Relaxed point defects in InAl2P3 (Cmc21)

Each is one defect in a periodic cell, named by the atoms that it adds and removes. Nearby atoms may have rearranged, and its site needn't be the most stable one. Unless it was free, the lattice is the bulk crystal's, which may come from another functional.

Si in place of one P atom (Al16In8P23Si, charge +1, atomic moments summing to 1 μB), relaxed in r2SCAN:
48
Lattice="0 -6.8626 6.5059 0 -6.8626 -6.5059 11.8802 0 0" pbc="T T T"
P 2.096 -7.953 -4.16
P 3.859 -4.49 -4.162
P 9.774 -7.937 -4.138
P 8.029 -4.497 -4.142
P 5.939 -8.135 -3.965
Si 11.846 -4.726 -3.991
Al 3.936 -9.172 -3.261
In 11.874 -9.115 -3.271
In 5.945 -5.689 -3.251
Al 7.942 -9.17 -3.249
Al 2.121 -5.783 -3.243
Al 9.777 -5.768 -3.169
P 2.132 -12.657 -0.93
P 9.795 -12.64 -0.889
P 3.844 -9.21 -0.893
P 8.027 -9.211 -0.879
P 2.1 -5.782 -0.88
P 3.844 -2.35 -0.896
P 8.034 -2.348 -0.877
P 9.747 -5.801 -0.822
P 5.953 -12.447 -0.706
P 11.877 -9.013 -0.729
P 5.935 -5.583 -0.709
P 11.876 -2.144 -0.687
In 0.056 -11.478 -0.041
Al 3.939 -11.417 -0.037
Al 7.967 -11.416 -0.02
Al 2.004 -7.997 -0.028
In 5.937 -8.036 -0.007
Al 9.867 -8.014 0.003
In 11.866 -4.611 -0.015
Al 3.933 -4.542 -0.016
Al 7.934 -4.54 0.011
In 5.937 -1.175 -0.012
Al 2.023 -1.114 -0.034
Al 9.86 -1.108 -0.012
P 2.095 -7.949 2.347
P 9.764 -7.945 2.375
P 3.841 -4.505 2.355
P 8.042 -4.504 2.379
P 5.937 -8.119 2.544
P 0 -4.705 2.533
Al 3.934 -9.155 3.239
Al 2.013 -5.734 3.217
Al 9.877 -5.73 3.245
Al 7.934 -9.165 3.256
In 11.869 -9.055 3.28
In 5.941 -5.669 3.251

Si in place of one P atom (Al16In8P23Si, charge +3), relaxed in r2SCAN:
48
Lattice="0 -6.8626 6.5059 0 -6.8626 -6.5059 11.8802 0 0" pbc="T T T"
Si 0.012 -6.322 -4.348
P 1.919 -7.832 -4.208
P 9.973 -7.834 -4.206
P 3.807 -4.439 -4.155
P 8.08 -4.442 -4.163
P 5.942 -8.031 -3.99
In 5.945 -5.599 -3.255
Al 3.991 -9.103 -3.212
Al 7.889 -9.109 -3.21
In 0.005 -9.283 -3.086
Al 9.662 -5.756 -3.069
Al 2.208 -5.746 -3.067
P 2.186 -12.651 -0.975
P 9.707 -12.647 -0.969
P 3.853 -9.17 -0.877
P 8.025 -9.167 -0.873
P 3.87 -2.338 -0.885
P 8.019 -2.34 -0.883
P 2.114 -5.785 -0.78
P 9.773 -5.788 -0.783
P 5.945 -12.398 -0.696
P 5.94 -5.552 -0.715
P 0.004 -2.139 -0.711
P 0 -9.154 -0.552
In 0.01 -11.724 -0.106
Al 2.045 -1.099 -0.109
Al 9.844 -1.098 -0.107
Al 3.934 -11.382 -0.039
Al 7.952 -11.381 -0.045
Al 2.004 -8.02 -0.003
In 5.939 -7.978 0.007
Al 9.876 -8.021 0.002
In 0.004 -4.589 -0.037
Al 3.966 -4.508 -0.002
Al 7.92 -4.51 -0.003
In 5.945 -1.124 -0.04
P 2.168 -7.902 2.35
P 9.726 -7.903 2.356
P 3.842 -4.39 2.354
P 8.047 -4.394 2.354
P 5.947 -8.054 2.55
P 0.006 -4.744 2.505
Al 2.072 -5.679 3.185
Al 9.823 -5.678 3.189
Al 3.971 -9.12 3.268
Al 7.923 -9.124 3.27
In 0.009 -8.623 3.334
In 5.944 -5.585 3.267

Si in place of one P atom (Al16In8P23Si, charge +2, atomic moments summing to 0.4 μB), relaxed in r2SCAN:
48
Lattice="0 -6.8626 6.5059 0 -6.8626 -6.5059 11.8802 0 0" pbc="T T T"
P 9.703 -8.006 -4.166
P 1.802 -7.698 -4.199
Si 0.219 -5.613 -4.158
P 8.151 -4.483 -4.159
P 3.97 -4.429 -4.172
P 5.876 -8.08 -3.98
In 6.053 -5.648 -3.259
Al 7.844 -9.183 -3.246
In 11.767 -9.183 -3.205
Al 3.856 -9.043 -3.245
Al 9.798 -5.869 -3.173
Al 2.374 -5.639 -3.029
P 2.171 -12.648 -0.987
P 9.774 -12.665 -0.931
P 3.828 -9.184 -0.894
P 8 -9.209 -0.887
P 8.009 -2.36 -0.892
P 3.835 -2.332 -0.87
P 9.767 -5.815 -0.839
P 5.964 -12.426 -0.702
P 11.867 -9.088 -0.659
P 2.154 -5.787 -0.748
P 5.944 -5.569 -0.714
P 11.863 -2.176 -0.682
In 0.05 -11.589 -0.08
Al 3.949 -11.404 -0.066
Al 2.001 -1.076 -0.086
Al 7.984 -11.411 -0.036
Al 1.994 -8.03 -0.013
In 5.928 -8.01 -0.003
Al 9.854 -8.03 -0.025
In 11.871 -4.641 -0.025
Al 3.98 -4.502 0.026
Al 7.941 -4.544 -0.009
In 5.937 -1.149 -0.027
Al 9.824 -1.124 -0.045
P 2.147 -7.94 2.348
P 9.75 -7.944 2.345
P 8.028 -4.49 2.354
P 3.813 -4.387 2.373
P 5.949 -8.07 2.546
P 11.874 -4.725 2.518
Al 2.035 -5.699 3.179
Al 9.844 -5.72 3.218
Al 7.933 -9.16 3.253
Al 3.983 -9.119 3.274
In 0.009 -8.746 3.345
In 5.924 -5.611 3.262

Si in place of one P atom (Al32In16P47Si, charge -1), relaxed in r2SCAN:
96
Lattice="11.8802 6.8626 0 -11.8802 6.8626 0 0 6.8626 13.0118" pbc="T T T"
In -5.936 5.678 0.005
In 5.935 5.678 0.005
In -0.001 9.119 0.002
In -0.001 2.241 0.053
P -2.1 5.798 2.372
P 2.102 5.8 2.373
P -8.005 9.202 2.372
P -3.83 9.209 2.373
P 3.831 9.208 2.372
P 8.006 9.203 2.374
P -2.128 12.629 2.37
P 2.129 12.63 2.371
Si 0 2.121 2.579
P -5.93 5.578 2.559
P 5.932 5.578 2.559
P 0.001 9.026 2.558
Al -3.913 4.549 3.235
Al 3.914 4.548 3.234
In 0.001 4.566 3.233
In -5.923 8.042 3.247
Al -2.007 7.984 3.238
Al 2.009 7.985 3.24
In 5.924 8.042 3.247
Al -3.937 11.405 3.236
Al 3.939 11.405 3.235
In 0.001 11.507 3.234
Al -9.835 7.975 3.261
Al 9.836 7.975 3.26
P -2.102 7.944 5.621
P 2.102 7.944 5.623
P -8.046 11.369 5.623
P -3.844 11.369 5.621
P 3.843 11.369 5.62
P 8.045 11.368 5.624
P -2.125 14.795 5.652
P 2.125 14.795 5.653
P 0 4.737 5.812
P -5.934 8.14 5.807
P 5.935 8.14 5.807
P 0.001 11.584 5.799
Al -2.008 5.739 6.5
Al 2.008 5.739 6.501
In -0.001 9.117 6.496
Al -7.945 9.167 6.511
Al -3.927 9.169 6.497
Al 3.928 9.17 6.496
Al 7.945 9.166 6.512
In -5.946 12.538 6.501
In 5.944 12.538 6.501
Al -2.019 12.599 6.504
Al 2.019 12.599 6.505
In -0.001 15.982 6.463
P -3.841 9.218 8.875
P 3.842 9.216 8.874
P -9.774 12.645 8.88
P -2.102 12.64 8.881
P 2.103 12.641 8.882
P 9.775 12.644 8.878
P -3.845 16.08 8.892
P 3.846 16.079 8.891
P 0.001 9.008 9.046
P 0.001 15.876 9.039
P -5.937 12.443 9.059
P 5.938 12.443 9.059
Al -2.015 7.985 9.748
Al 2.017 7.985 9.75
Al -2.006 14.849 9.746
Al 2.007 14.85 9.747
Al -7.949 11.422 9.759
Al -3.925 11.417 9.761
Al 3.927 11.416 9.76
Al 7.95 11.422 9.761
In 0.001 11.474 9.76
In -5.944 14.906 9.763
In 5.946 14.906 9.763
In 0.001 18.337 9.753
P -2.106 7.943 12.106
P 2.105 7.943 12.109
P -8.037 11.372 12.135
P -3.837 11.371 12.14
P 3.837 11.371 12.138
P 8.036 11.372 12.137
P -2.097 14.807 12.126
P 2.096 14.806 12.128
P 0.001 11.574 12.29
P -5.936 15.004 12.312
P 5.936 15.004 12.313
P 0 18.445 12.31
Al -3.923 9.158 13.006
Al 3.922 9.159 13.005
Al -9.863 12.614 13.004
Al -2 12.601 13.008
Al 2 12.6 13.009
Al 9.863 12.615 13.003
Al -3.924 16.029 13.006
Al 3.923 16.03 13.006

Si in place of one P atom (Al32In16P47Si, atomic moments summing to 0.5 μB), relaxed in r2SCAN:
96
Lattice="11.8802 6.8626 0 -11.8802 6.8626 0 0 6.8626 13.0118" pbc="T T T"
In 0.007 2.255 0.011
In -5.938 5.681 0.002
In 5.935 5.682 0.002
In -0.001 9.119 0.001
P -2.103 5.813 2.369
P 2.092 5.806 2.372
P -8.066 9.213 2.371
P -3.854 9.216 2.378
P 3.854 9.206 2.376
P 8.063 9.218 2.375
P -2.111 12.619 2.368
P 2.116 12.607 2.366
Si 0.006 2.168 2.545
P -5.933 5.575 2.557
P 5.928 5.572 2.557
P -0.001 9.014 2.554
Al -2.02 7.994 3.249
Al 2.015 7.989 3.25
Al 3.942 11.401 3.248
In 0.001 11.476 3.25
Al -3.906 4.565 3.252
In -0.014 4.604 3.251
Al 3.899 4.559 3.251
Al -9.831 7.905 3.297
Al 9.827 7.921 3.306
In -5.949 8.037 3.256
In 5.948 8.034 3.257
Al -3.941 11.409 3.252
P -2.106 7.952 5.627
P 2.105 7.95 5.628
P -8.043 11.377 5.632
P -3.842 11.377 5.628
P 3.842 11.375 5.625
P 8.042 11.378 5.634
P -2.114 14.796 5.669
P 2.112 14.792 5.665
P -0.002 4.744 5.821
P -5.941 8.143 5.807
P 5.943 8.143 5.807
P 0.001 11.582 5.802
Al -2.011 5.749 6.507
Al 2.01 5.747 6.506
In -0.001 9.116 6.501
Al -7.947 9.178 6.514
Al -3.93 9.176 6.503
Al 3.93 9.175 6.5
Al 7.945 9.181 6.521
In -5.943 12.542 6.512
In 5.939 12.542 6.512
Al -2.013 12.593 6.518
Al 2.014 12.59 6.52
In 0.001 16.002 6.494
P -3.842 9.216 8.879
P 3.842 9.214 8.875
P -9.776 12.641 8.879
P -2.104 12.64 8.89
P 2.104 12.642 8.892
P 9.776 12.642 8.88
P -3.846 16.08 8.896
P 3.845 16.077 8.889
P 0.001 9.011 9.047
P -5.939 12.445 9.065
P 5.938 12.445 9.065
P 0.001 15.878 9.052
Al -2.013 7.983 9.742
Al 2.016 7.982 9.743
Al -7.951 11.419 9.757
Al -3.928 11.415 9.762
Al 3.929 11.413 9.759
Al 7.951 11.423 9.761
In 0 11.476 9.758
Al -2.009 14.849 9.751
In -5.947 14.907 9.769
Al 2.01 14.85 9.754
In 5.946 14.907 9.767
In 0 18.34 9.757
P -2.102 7.945 12.106
P 2.107 7.939 12.105
P -8.036 11.376 12.133
P -3.837 11.38 12.141
P 3.837 11.38 12.138
P 8.037 11.381 12.138
P -2.102 14.817 12.13
P 2.102 14.815 12.133
P 0 11.585 12.29
P -5.941 15.01 12.322
P 5.946 15.009 12.321
P 0 18.444 12.312
Al -3.911 9.172 13
Al 3.914 9.171 12.996
Al -9.865 12.611 12.996
Al -2.001 12.612 13.004
Al 2 12.609 13.006
Al 9.868 12.617 12.997
Al -3.927 16.04 13.008
Al 3.93 16.038 13.006
